Relaxed structures from a DFT study of Si substituting for Al at the Σ7 (321)[-111] symmetric tilt grain boundary in CsCl-type NiAl

They can include metastable forms and reference structures, such as a clean host or a free molecule. Learned potentials proposed many of the starting structures, and made any amorphous part.

A periodic cell (Al101Ni102Si), relaxed in r2SCAN with the first 30 atoms held:
204
Lattice="8.267 -6.1864 0 6.6136 6.1864 0 0 0 26.4882" pbc="T T T"
Ni 4.889 -1.065 0.619
Ni 9.85 -1.065 0.619
Al 2.415 -1.02 0.623
Al 7.375 -1.02 0.623
Al 12.336 -1.02 0.623
Ni 6.543 5.121 0.619
Al 7.396 -4.945 1.087
Al 4.09 1.241 1.087
Al 9.05 1.241 1.087
Ni 1.607 1.285 1.193
Ni 6.567 1.285 1.193
Ni 11.527 1.285 1.193
Al 2.444 1.019 24.663
Al 7.404 1.019 24.663
Al 12.364 1.019 24.663
Ni 3.351 -1.249 24.97
Al 5.839 -1.201 24.968
Ni 8.311 -1.249 24.97
Al 10.8 -1.201 24.968
Ni 13.272 -1.249 24.97
Al 7.493 4.985 24.968
Ni 8.145 -5.233 25.117
Ni 4.839 0.953 25.117
Ni 9.799 0.953 25.117
Ni 6.596 -3.211 26.038
Al 9.125 -3.242 26.006
Al 5.818 2.944 26.006
Al 10.779 2.944 26.006
Ni 3.29 2.975 26.038
Ni 8.25 2.975 26.038
Ni 6.432 -2.785 2.073
Ni 11.391 -2.784 2.072
Al 3.995 -2.747 2.137
Al 8.956 -2.747 2.142
Al 5.648 3.44 2.137
Ni 8.085 3.404 2.067
Al 0.766 -0.504 2.798
Ni 3.261 -0.471 2.775
Al 5.726 -0.506 2.796
Ni 8.221 -0.474 2.774
Al 10.687 -0.508 2.801
Ni 13.183 -0.474 2.779
Ni 8.142 -4.518 3.532
Ni 4.838 1.67 3.526
Ni 9.798 1.669 3.527
Al 2.367 1.669 3.559
Al 7.329 1.669 3.551
Al 12.289 1.667 3.563
Al 7.341 -2.295 4.324
Al 12.302 -2.292 4.321
Al 8.996 3.897 4.317
Ni 4.874 -2.296 4.36
Ni 9.835 -2.305 4.375
Ni 6.539 3.884 4.354
Ni 1.569 -0.085 5.077
Al 4.046 -0.083 5.091
Ni 6.527 -0.084 5.07
Al 9.005 -0.089 5.083
Ni 11.49 -0.091 5.085
Al 13.967 -0.088 5.096
Ni 8.175 2.124 5.849
Ni 6.526 -4.07 5.875
Al 9 -4.081 5.875
Ni 3.218 2.124 5.859
Al 5.695 2.114 5.858
Al 10.656 2.114 5.856
Ni 3.24 -1.869 6.61
Al 5.714 -1.854 6.628
Ni 8.204 -1.873 6.613
Ni 4.884 4.317 6.609
Al 7.362 4.33 6.636
Al 10.674 -1.854 6.658
Al 7.324 0.357 7.348
Ni 8.127 -5.858 7.408
Al 2.362 0.35 7.351
Ni 4.834 0.342 7.396
Al 12.275 0.334 7.364
Ni 9.779 0.36 7.363
Al 4.056 2.558 8.124
Al 9.001 2.562 8.145
Ni 4.881 -3.588 8.186
Al 7.362 -3.637 8.168
Ni 9.85 -3.595 8.239
Ni 6.523 2.595 8.2
Ni 6.594 -1.436 8.887
Al 9.04 -1.382 8.934
Ni 8.258 4.755 8.911
Ni 11.538 -1.48 9.035
Al 4.079 -1.395 8.97
Al 5.723 4.774 8.966
Al 8.947 -5.494 9.645
Al 5.66 0.718 9.634
Ni 3.112 0.819 9.6
Ni 8.083 0.774 9.613
Al 10.608 0.759 9.585
Ni 13.032 0.76 9.608
Si 10.728 -3.152 10.431
Ni 8.316 -3.122 10.429
Ni 4.858 2.996 10.406
Ni 9.867 3.025 10.418
Al 5.745 -3.066 10.486
Al 7.379 3.141 10.501
Ni 10.025 -1.068 11.314
Al 2.507 -1.011 11.418
Al 7.426 -1.014 11.36
Al 12.486 -1.006 11.465
Al 7.388 -4.946 11.717
Al 4.088 1.177 11.739
Al 9.047 1.163 11.742
Ni 11.496 1.213 11.707
Ni 1.618 1.322 11.703
Ni 6.568 1.252 11.732
Ni 5.071 -0.963 11.932
Ni 6.752 5.282 11.975
Ni 11.531 -2.945 12.683
Al 4.101 -2.962 12.757
Ni 6.651 -2.942 12.798
Al 9.064 -2.845 12.761
Al 5.734 3.241 12.755
Ni 8.277 3.21 12.803
Ni 8.333 -5.086 13.857
Al 2.531 1.036 13.853
Al 7.497 1.033 13.883
Ni 5.031 1.057 13.875
Ni 9.978 1.109 13.892
Al 12.457 1.059 13.856
Al 10.773 -1.208 14.283
Ni 3.351 -1.271 14.42
Ni 13.252 -1.263 14.383
Al 5.832 -1.237 14.352
Al 7.477 4.955 14.355
Ni 8.31 -1.258 14.515
Ni 6.787 -3.393 15.329
Ni 3.485 2.812 15.261
Ni 8.438 2.805 15.336
Al 9.225 -3.417 15.373
Al 5.919 2.76 15.378
Al 10.878 2.775 15.393
Ni 1.69 0.495 16.011
Al 4.181 0.524 16.039
Ni 6.647 0.487 16.041
Ni 11.613 0.49 16.005
Al 14.106 0.514 16.028
Al 9.146 0.525 16.057
Ni 5.076 -1.653 16.787
Al 7.541 -1.66 16.826
Ni 10.042 -1.655 16.766
Al 12.503 -1.657 16.777
Al 2.584 -1.646 16.802
Ni 6.727 4.527 16.776
Al 2.574 2.31 17.545
Al 5.876 -3.885 17.568
Ni 8.344 -3.88 17.603
Ni 5.037 2.313 17.602
Al 7.527 2.308 17.573
Ni 9.993 2.319 17.613
Al 0.904 0.096 18.333
Ni 3.379 0.106 18.314
Al 5.861 0.099 18.347
Ni 8.339 0.103 18.327
Al 10.826 0.097 18.331
Ni 13.304 0.09 18.305
Al 4.218 -2.095 19.111
Ni 6.693 -2.113 19.113
Al 9.181 -2.099 19.102
Ni 11.656 -2.112 19.088
Al 5.871 4.086 19.105
Ni 8.35 4.077 19.109
Ni 9.975 -4.304 19.844
Al 7.503 -4.328 19.877
Al 4.197 1.865 19.878
Ni 6.67 1.881 19.864
Al 9.157 1.865 19.886
Ni 11.626 1.881 19.852
Al 2.587 -0.34 20.592
Al 7.547 -0.344 20.597
Ni 10.039 -0.332 20.641
Al 12.506 -0.345 20.586
Ni 6.734 5.851 20.645
Ni 5.079 -0.331 20.651
Al 5.866 -2.553 21.395
Ni 8.349 -2.591 21.433
Al 10.829 -2.551 21.386
Ni 5.043 3.596 21.436
Al 7.521 3.636 21.396
Ni 10.001 3.6 21.44
Ni 6.613 -4.755 22.153
Al 9.135 -4.785 22.208
Ni 3.307 1.436 22.154
Al 5.826 1.401 22.216
Ni 8.266 1.433 22.16
Al 10.788 1.401 22.212
Ni 1.837 -0.773 22.845
Ni 6.797 -0.777 22.846
Ni 11.757 -0.778 22.841
Al 4.258 -0.719 22.881
Al 9.22 -0.723 22.877
Al 5.912 5.466 22.879
Al 7.481 -3.127 23.728
Ni 4.996 -3.027 23.658
Ni 9.957 -3.026 23.654
Al 4.173 3.062 23.729
Al 9.134 3.061 23.731
Ni 6.649 3.16 23.659

A periodic cell (Al101Ni102Si), relaxed in r2SCAN with the first 30 atoms held:
204
Lattice="8.267 -6.1864 0 6.6136 6.1864 0 0 0 26.4882" pbc="T T T"
Ni 4.889 -1.065 0.619
Ni 9.85 -1.065 0.619
Al 2.415 -1.02 0.623
Al 7.375 -1.02 0.623
Al 12.336 -1.02 0.623
Ni 6.543 5.121 0.619
Al 7.396 -4.945 1.087
Al 4.09 1.241 1.087
Al 9.05 1.241 1.087
Ni 1.607 1.285 1.193
Ni 6.567 1.285 1.193
Ni 11.527 1.285 1.193
Al 2.444 1.019 24.663
Al 7.404 1.019 24.663
Al 12.364 1.019 24.663
Ni 3.351 -1.249 24.97
Al 5.839 -1.201 24.968
Ni 8.311 -1.249 24.97
Al 10.8 -1.201 24.968
Ni 13.272 -1.249 24.97
Al 7.493 4.985 24.968
Ni 8.145 -5.233 25.117
Ni 4.839 0.953 25.117
Ni 9.799 0.953 25.117
Ni 6.596 -3.211 26.038
Al 9.125 -3.242 26.006
Al 5.818 2.944 26.006
Al 10.779 2.944 26.006
Ni 3.29 2.975 26.038
Ni 8.25 2.975 26.038
Ni 6.43 -2.78 2.068
Ni 11.392 -2.782 2.071
Al 3.994 -2.743 2.137
Al 8.955 -2.743 2.136
Al 5.649 3.444 2.14
Ni 8.086 3.406 2.071
Al 0.767 -0.501 2.8
Ni 3.263 -0.468 2.777
Al 5.727 -0.5 2.796
Ni 8.223 -0.466 2.774
Al 10.687 -0.501 2.796
Ni 13.183 -0.468 2.774
Ni 8.143 -4.51 3.527
Ni 4.837 1.675 3.529
Ni 9.796 1.676 3.527
Al 2.368 1.674 3.558
Al 7.328 1.677 3.558
Al 12.288 1.675 3.554
Al 7.341 -2.282 4.313
Al 12.301 -2.284 4.32
Al 8.994 3.903 4.321
Ni 4.876 -2.29 4.359
Ni 9.835 -2.29 4.358
Ni 6.527 3.897 4.367
Ni 1.571 -0.077 5.079
Al 4.049 -0.076 5.095
Ni 6.531 -0.076 5.072
Al 9.009 -0.074 5.089
Ni 11.49 -0.074 5.068
Al 13.968 -0.077 5.091
Ni 6.523 -4.05 5.85
Al 9.001 -4.065 5.861
Ni 3.214 2.13 5.862
Al 5.692 2.119 5.863
Ni 8.176 2.133 5.862
Al 10.652 2.122 5.859
Ni 3.243 -1.858 6.612
Ni 8.2 -1.858 6.599
Al 5.714 -1.839 6.633
Al 10.674 -1.844 6.626
Ni 4.895 4.324 6.615
Al 7.37 4.345 6.64
Al 7.326 0.364 7.348
Al 12.287 0.368 7.338
Ni 8.141 -5.831 7.396
Al 2.368 0.364 7.356
Ni 4.834 0.353 7.407
Ni 9.793 0.353 7.397
Al 7.352 -3.61 8.132
Al 9.008 2.573 8.148
Ni 4.871 -3.57 8.186
Ni 9.836 -3.575 8.198
Al 4.048 2.568 8.151
Ni 6.53 2.604 8.193
Ni 6.608 -1.411 8.913
Al 9.04 -1.385 8.947
Ni 11.573 -1.417 8.885
Ni 8.263 4.77 8.924
Al 4.084 -1.38 8.975
Al 5.743 4.806 8.966
Al 8.965 -5.447 9.629
Al 5.655 0.743 9.643
Al 10.621 0.739 9.625
Ni 3.12 0.804 9.61
Ni 8.083 0.797 9.601
Ni 13.044 0.81 9.582
Ni 8.208 -3.162 10.392
Ni 9.872 3.033 10.417
Ni 4.912 3.051 10.415
Al 5.733 -3.03 10.486
Al 10.686 -3.003 10.515
Al 7.392 3.136 10.488
Al 2.517 -1.004 11.428
Al 7.496 -1.01 11.421
Al 12.405 -0.99 11.362
Al 7.376 -4.978 11.716
Al 4.072 1.24 11.738
Al 9.054 1.195 11.735
Ni 1.603 1.266 11.722
Ni 6.572 1.262 11.733
Ni 11.527 1.278 11.715
Ni 5.083 -0.926 11.915
Ni 6.722 5.24 11.864
Ni 10.105 -0.905 12.224
Ni 6.619 -2.962 12.789
Al 9.033 -2.954 12.752
Al 4.089 -2.938 12.77
Ni 8.27 3.22 12.792
Al 5.742 3.256 12.762
Ni 11.571 -2.915 12.86
Ni 8.327 -5.126 13.858
Al 2.539 1.018 13.869
Al 7.507 1.023 13.869
Ni 10 1.021 13.904
Al 12.454 1.019 13.851
Ni 5.028 1.065 13.873
Al 5.844 -1.242 14.347
Al 7.457 4.941 14.335
Ni 3.346 -1.286 14.443
Ni 8.395 -1.274 14.448
Si 10.79 -1.273 14.44
Ni 13.192 -1.298 14.456
Ni 6.796 -3.405 15.31
Ni 3.464 2.799 15.336
Ni 8.445 2.783 15.318
Al 9.216 -3.465 15.389
Al 5.913 2.743 15.388
Al 10.883 2.733 15.389
Ni 11.601 0.41 15.986
Ni 1.688 0.46 16.02
Al 4.188 0.5 16.046
Ni 6.659 0.471 16.023
Al 14.1 0.493 16.039
Al 9.14 0.525 16.075
Ni 10.054 -1.67 16.718
Al 2.589 -1.673 16.806
Ni 5.083 -1.681 16.772
Al 7.551 -1.674 16.799
Al 12.521 -1.684 16.841
Ni 6.735 4.509 16.78
Al 5.875 -3.908 17.558
Ni 8.336 -3.898 17.61
Al 2.564 2.286 17.574
Ni 5.033 2.291 17.615
Al 7.528 2.292 17.574
Ni 9.996 2.302 17.62
Al 0.905 0.08 18.34
Ni 3.383 0.084 18.321
Al 5.864 0.078 18.338
Ni 8.338 0.083 18.328
Al 10.824 0.077 18.332
Ni 13.303 0.084 18.324
Al 4.223 -2.111 19.108
Ni 6.699 -2.128 19.099
Al 9.182 -2.114 19.098
Ni 11.654 -2.126 19.118
Al 5.875 4.071 19.116
Ni 8.351 4.064 19.112
Ni 11.629 1.866 19.849
Al 7.504 -4.337 19.884
Ni 9.974 -4.318 19.858
Al 4.196 1.848 19.888
Al 9.157 1.849 19.886
Ni 6.666 1.865 19.862
Al 2.589 -0.353 20.595
Al 7.547 -0.359 20.595
Al 12.508 -0.355 20.596
Ni 5.083 -0.346 20.648
Ni 10.041 -0.349 20.642
Ni 6.738 5.84 20.648
Al 5.868 -2.564 21.39
Ni 8.349 -2.601 21.436
Al 10.827 -2.564 21.397
Ni 5.044 3.585 21.442
Al 7.522 3.623 21.397
Ni 10.003 3.586 21.436
Ni 6.613 -4.762 22.159
Al 9.133 -4.794 22.217
Ni 3.306 1.423 22.165
Al 5.827 1.391 22.219
Ni 8.267 1.422 22.16
Al 10.787 1.392 22.212
Ni 1.837 -0.784 22.844
Ni 6.797 -0.787 22.844
Ni 11.758 -0.784 22.845
Al 4.259 -0.732 22.878
Al 9.219 -0.731 22.877
Al 5.912 5.458 22.879
Al 7.48 -3.129 23.73
Ni 4.996 -3.03 23.657
Ni 9.955 -3.031 23.66
Al 4.174 3.058 23.732
Al 9.135 3.057 23.73
Ni 6.649 3.157 23.66

A periodic cell (Al101Ni102Si), relaxed in r2SCAN with the first 30 atoms held:
204
Lattice="8.267 -6.1864 0 6.6136 6.1864 0 0 0 26.4882" pbc="T T T"
Ni 4.889 -1.065 0.619
Ni 9.85 -1.065 0.619
Al 2.415 -1.02 0.623
Al 7.375 -1.02 0.623
Al 12.336 -1.02 0.623
Ni 6.543 5.121 0.619
Al 7.396 -4.945 1.087
Al 4.09 1.241 1.087
Al 9.05 1.241 1.087
Ni 1.607 1.285 1.193
Ni 6.567 1.285 1.193
Ni 11.527 1.285 1.193
Al 2.444 1.019 24.663
Al 7.404 1.019 24.663
Al 12.364 1.019 24.663
Ni 3.351 -1.249 24.97
Al 5.839 -1.201 24.968
Ni 8.311 -1.249 24.97
Al 10.8 -1.201 24.968
Ni 13.272 -1.249 24.97
Al 7.493 4.985 24.968
Ni 8.145 -5.233 25.117
Ni 4.839 0.953 25.117
Ni 9.799 0.953 25.117
Ni 6.596 -3.211 26.038
Al 9.125 -3.242 26.006
Al 5.818 2.944 26.006
Al 10.779 2.944 26.006
Ni 3.29 2.975 26.038
Ni 8.25 2.975 26.038
Ni 6.431 -2.785 2.067
Ni 11.391 -2.784 2.069
Al 3.996 -2.749 2.139
Al 8.955 -2.748 2.134
Al 5.651 3.438 2.138
Ni 8.086 3.401 2.074
Al 0.768 -0.51 2.797
Ni 3.263 -0.478 2.779
Al 5.728 -0.509 2.797
Ni 8.223 -0.476 2.777
Al 10.688 -0.506 2.796
Ni 13.183 -0.473 2.771
Ni 8.146 -4.52 3.523
Ni 4.837 1.664 3.525
Ni 9.8 1.667 3.532
Al 2.371 1.664 3.553
Al 7.331 1.664 3.557
Al 12.29 1.666 3.556
Al 7.345 -2.299 4.316
Al 12.304 -2.297 4.314
Al 9.001 3.888 4.325
Ni 4.885 -2.306 4.362
Ni 9.84 -2.303 4.353
Ni 6.534 3.879 4.364
Ni 1.578 -0.093 5.072
Al 4.054 -0.093 5.095
Ni 6.537 -0.101 5.073
Al 9.012 -0.092 5.091
Ni 11.493 -0.09 5.072
Al 13.969 -0.092 5.079
Al 9.005 -4.079 5.849
Ni 6.527 -4.069 5.859
Ni 3.219 2.114 5.857
Al 5.694 2.094 5.851
Ni 8.183 2.111 5.862
Al 10.658 2.108 5.866
Ni 3.241 -1.868 6.621
Al 5.717 -1.863 6.647
Ni 8.206 -1.884 6.604
Al 10.68 -1.859 6.627
Ni 4.899 4.302 6.597
Al 7.378 4.325 6.634
Ni 8.142 -5.839 7.356
Al 2.37 0.343 7.351
Ni 4.836 0.33 7.407
Al 7.329 0.328 7.35
Ni 9.797 0.333 7.395
Al 12.293 0.346 7.351
Al 9.013 2.551 8.149
Ni 4.879 -3.595 8.2
Al 7.348 -3.641 8.154
Ni 9.834 -3.594 8.175
Al 4.049 2.544 8.154
Ni 6.526 2.557 8.155
Ni 6.604 -1.443 8.944
Ni 11.571 -1.439 8.917
Al 5.76 4.761 8.891
Ni 8.252 4.752 8.95
Al 4.092 -1.404 8.991
Al 9.045 -1.414 8.959
Al 8.957 -5.434 9.582
Al 5.655 0.733 9.641
Ni 8.083 0.745 9.605
Al 10.614 0.732 9.621
Ni 13.05 0.696 9.638
Ni 3.115 0.763 9.608
Ni 8.223 -3.17 10.427
Al 7.423 3.024 10.426
Ni 9.896 3.014 10.426
Ni 4.931 3.101 10.449
Al 5.751 -3.108 10.493
Al 10.69 -3.095 10.475
Si 12.35 -1.031 11.219
Ni 6.568 5.164 11.259
Al 2.479 -1.031 11.436
Al 7.488 -1.027 11.44
Ni 1.557 1.199 11.711
Al 4.064 1.225 11.726
Al 9.048 1.185 11.738
Ni 11.553 1.174 11.744
Ni 6.553 1.252 11.745
Al 7.387 -5.029 11.764
Ni 5.066 -0.962 11.787
Ni 10.118 -0.959 11.895
Al 4.105 -2.959 12.75
Ni 6.64 -2.983 12.795
Al 9.092 -2.947 12.759
Ni 11.672 -2.86 12.758
Ni 8.262 3.234 12.768
Al 5.794 3.348 12.752
Ni 8.328 -5.063 13.904
Al 12.468 1.047 13.914
Al 2.533 1.083 13.859
Ni 5.021 1.114 13.856
Al 7.503 1.051 13.871
Ni 10.002 1.06 13.88
Al 5.814 -1.211 14.293
Al 7.466 4.993 14.313
Ni 3.327 -1.261 14.386
Ni 8.308 -1.263 14.417
Al 10.793 -1.228 14.369
Ni 13.283 -1.256 14.563
Ni 6.778 -3.354 15.337
Ni 3.48 2.816 15.316
Ni 8.444 2.811 15.296
Al 9.219 -3.396 15.399
Al 5.92 2.777 15.377
Al 10.875 2.774 15.377
Ni 1.692 0.513 16.017
Al 4.18 0.525 16.022
Ni 6.641 0.497 16.01
Al 9.14 0.529 16.046
Ni 11.605 0.495 16.055
Al 14.108 0.542 16.07
Al 12.497 -1.653 16.842
Al 2.581 -1.642 16.782
Ni 5.074 -1.642 16.761
Al 7.541 -1.634 16.807
Ni 10.031 -1.643 16.797
Ni 6.73 4.538 16.787
Al 5.87 -3.864 17.573
Ni 8.338 -3.854 17.619
Al 2.569 2.314 17.57
Ni 5.034 2.312 17.608
Al 7.53 2.313 17.556
Ni 9.994 2.322 17.602
Al 0.904 0.109 18.338
Ni 3.383 0.103 18.303
Al 5.861 0.101 18.334
Ni 8.337 0.111 18.322
Ni 13.295 0.114 18.333
Al 10.817 0.108 18.356
Al 4.216 -2.09 19.101
Ni 6.695 -2.102 19.114
Al 9.177 -2.087 19.119
Ni 11.652 -2.108 19.123
Al 5.87 4.094 19.11
Ni 8.344 4.085 19.089
Ni 6.667 1.885 19.849
Al 7.503 -4.313 19.891
Ni 9.973 -4.297 19.858
Al 4.195 1.864 19.881
Al 9.156 1.874 19.88
Ni 11.628 1.892 19.862
Al 2.586 -0.339 20.587
Ni 5.08 -0.331 20.645
Al 7.545 -0.335 20.596
Al 12.505 -0.336 20.602
Ni 6.732 5.862 20.646
Ni 10.038 -0.325 20.657
Ni 8.347 -2.581 21.447
Al 5.866 -2.545 21.398
Al 10.826 -2.547 21.402
Ni 5.042 3.6 21.436
Al 7.521 3.641 21.387
Ni 10.003 3.603 21.436
Al 9.134 -4.782 22.215
Ni 6.613 -4.748 22.162
Ni 3.305 1.435 22.156
Al 5.827 1.405 22.21
Ni 8.266 1.441 22.155
Al 10.786 1.408 22.215
Ni 1.837 -0.774 22.843
Ni 6.796 -0.769 22.847
Ni 11.757 -0.77 22.849
Al 4.258 -0.717 22.88
Al 9.218 -0.713 22.885
Al 5.913 5.468 22.88
Al 7.48 -3.124 23.733
Ni 4.995 -3.025 23.66
Ni 9.955 -3.026 23.661
Al 4.174 3.061 23.73
Al 9.133 3.064 23.73
Ni 6.65 3.162 23.655

A slab (Al101Ni102Si), relaxed in r2SCAN with the first 30 atoms held:
204
Lattice="8.267 -6.1864 0 6.6136 6.1864 0 0 0 38.38" pbc="T T F"
Al 2.469 1.008 17.353
Al 7.429 1.008 17.353
Al 12.389 1.008 17.353
Ni 3.372 -1.266 17.664
Ni 8.333 -1.266 17.664
Ni 13.293 -1.266 17.664
Al 5.861 -1.213 17.665
Al 10.822 -1.213 17.665
Al 7.515 4.973 17.665
Ni 8.164 -5.253 17.869
Ni 4.858 0.933 17.869
Ni 9.818 0.933 17.869
Al 9.157 -3.253 18.703
Ni 6.627 -3.219 18.742
Al 5.85 2.933 18.703
Al 10.81 2.933 18.703
Ni 3.32 2.967 18.742
Ni 8.281 2.967 18.742
Ni 4.914 -1.077 19.807
Ni 9.875 -1.077 19.807
Al 2.439 -1.022 19.806
Al 7.399 -1.022 19.806
Al 12.36 -1.022 19.806
Ni 6.568 5.109 19.807
Al 7.417 -4.951 20.29
Al 4.11 1.235 20.29
Al 9.071 1.235 20.29
Ni 1.628 1.28 20.394
Ni 6.588 1.28 20.394
Ni 11.548 1.28 20.394
Al 2.547 0.943 6.488
Al 7.507 0.943 6.488
Al 12.467 0.943 6.488
Ni 8.288 -5.304 6.647
Ni 4.981 0.883 6.647
Ni 9.941 0.883 6.647
Al 5.889 -1.258 7.114
Al 10.849 -1.258 7.114
Al 7.542 4.929 7.114
Ni 3.403 -1.179 7.312
Ni 8.364 -1.179 7.312
Ni 13.324 -1.179 7.312
Al 9.189 -3.422 7.82
Al 5.883 2.764 7.821
Al 10.843 2.764 7.82
Ni 6.74 -3.413 7.938
Ni 3.433 2.773 7.938
Ni 8.394 2.773 7.938
Al 4.209 0.54 8.791
Al 9.169 0.54 8.791
Al 14.129 0.54 8.791
Ni 1.72 0.553 8.776
Ni 6.68 0.553 8.776
Ni 11.64 0.553 8.776
Al 2.571 -1.677 9.488
Ni 5.06 -1.708 9.464
Al 7.532 -1.677 9.488
Ni 10.02 -1.708 9.463
Al 12.492 -1.677 9.488
Ni 6.713 4.478 9.464
Al 5.896 -3.88 10.235
Al 2.589 2.306 10.235
Al 7.549 2.306 10.235
Ni 8.391 -3.879 10.258
Ni 5.084 2.307 10.258
Ni 10.044 2.307 10.258
Al 0.907 0.08 11.031
Ni 3.385 0.081 11.032
Al 5.868 0.08 11.031
Ni 8.345 0.081 11.032
Al 10.828 0.08 11.031
Ni 13.305 0.081 11.032
Al 4.229 -2.114 11.799
Ni 6.705 -2.129 11.773
Al 9.189 -2.114 11.799
Ni 11.665 -2.129 11.773
Al 5.882 4.072 11.799
Ni 8.358 4.057 11.773
Ni 9.999 -4.316 12.544
Ni 6.692 1.87 12.544
Ni 11.653 1.87 12.544
Al 7.527 -4.33 12.554
Al 4.22 1.856 12.554
Al 9.18 1.856 12.554
Al 2.592 -0.36 13.29
Al 7.552 -0.36 13.29
Al 12.512 -0.36 13.29
Ni 5.08 -0.337 13.336
Ni 10.04 -0.337 13.335
Ni 6.733 5.85 13.336
Al 5.885 -2.558 14.078
Ni 8.365 -2.602 14.127
Al 10.845 -2.558 14.078
Ni 5.058 3.585 14.128
Al 7.538 3.629 14.079
Ni 10.018 3.585 14.127
Ni 6.634 -4.76 14.835
Ni 3.328 1.426 14.835
Ni 8.288 1.426 14.835
Al 9.156 -4.796 14.897
Al 5.85 1.39 14.897
Al 10.81 1.39 14.897
Ni 1.855 -0.791 15.54
Ni 6.815 -0.791 15.54
Ni 11.775 -0.791 15.54
Al 4.277 -0.73 15.575
Al 9.237 -0.73 15.575
Al 5.931 5.457 15.575
Ni 5.027 -3.039 16.346
Ni 9.987 -3.038 16.346
Ni 6.68 3.148 16.347
Al 7.508 -3.149 16.428
Al 4.202 3.037 16.428
Al 9.162 3.037 16.428
Al 4.008 -2.751 21.328
Ni 6.446 -2.781 21.261
Al 8.968 -2.751 21.328
Ni 11.406 -2.781 21.259
Al 5.661 3.436 21.325
Ni 8.099 3.406 21.26
Al 0.785 -0.502 21.992
Ni 3.281 -0.479 21.966
Al 5.746 -0.504 21.992
Ni 8.241 -0.479 21.968
Al 10.705 -0.503 21.993
Ni 13.202 -0.479 21.967
Ni 8.153 -4.515 22.731
Ni 4.847 1.671 22.724
Ni 9.807 1.67 22.729
Al 2.381 1.669 22.751
Al 7.343 1.668 22.752
Al 12.302 1.667 22.753
Ni 4.891 -2.288 23.545
Al 7.355 -2.289 23.518
Ni 9.851 -2.288 23.546
Al 12.313 -2.288 23.512
Ni 6.543 3.901 23.539
Al 9.006 3.898 23.515
Ni 1.591 -0.085 24.285
Al 4.06 -0.082 24.29
Ni 6.55 -0.089 24.284
Al 9.021 -0.081 24.296
Ni 11.51 -0.09 24.287
Al 13.982 -0.08 24.294
Al 9.002 -4.068 25.041
Al 5.693 2.117 25.03
Al 10.654 2.116 25.035
Ni 6.526 -4.065 25.055
Ni 3.217 2.122 25.051
Ni 8.174 2.123 25.057
Ni 3.232 -1.851 25.813
Ni 8.194 -1.852 25.821
Al 5.714 -1.848 25.832
Al 10.672 -1.848 25.836
Ni 4.883 4.335 25.805
Al 7.365 4.342 25.826
Ni 8.178 -5.823 26.608
Al 2.395 0.36 26.585
Ni 4.868 0.358 26.594
Al 7.357 0.356 26.588
Ni 9.832 0.36 26.606
Al 12.318 0.356 26.59
Ni 4.853 -3.624 27.316
Al 7.339 -3.624 27.347
Ni 9.809 -3.622 27.34
Al 4.029 2.564 27.334
Ni 6.5 2.563 27.308
Al 8.995 2.564 27.34
Al 4.062 -1.406 28.136
Ni 6.554 -1.402 28.136
Al 9.024 -1.4 28.146
Ni 11.513 -1.4 28.14
Al 5.716 4.786 28.126
Ni 8.21 4.79 28.126
Al 9.001 -5.388 28.899
Ni 3.22 0.77 28.897
Al 5.696 0.797 28.874
Ni 8.189 0.774 28.908
Al 10.658 0.81 28.886
Ni 13.148 0.766 28.913
Al 7.33 3.016 29.549
Al 5.674 -3.172 29.58
Ni 8.153 -3.15 29.606
Al 10.649 -3.164 29.6
Ni 4.857 3.026 29.58
Ni 9.791 3.035 29.609
Ni 4.903 -0.946 30.438
Ni 9.88 -0.927 30.45
Ni 6.538 5.221 30.461
Al 2.385 -0.949 30.558
Al 7.358 -0.934 30.564
Al 12.327 -0.945 30.562
Ni 6.511 1.334 31.047
Ni 1.588 1.303 31.064
Ni 11.489 1.298 31.063
Al 4.063 1.206 31.241
Al 7.372 -4.958 31.257
Al 9.007 1.237 31.257
Ni 6.456 -2.825 31.725
Ni 8.008 3.369 31.727
Ni 11.499 -2.836 31.751
Si 5.652 3.392 31.773
Al 4.006 -2.769 31.889
Al 9.016 -2.761 31.882
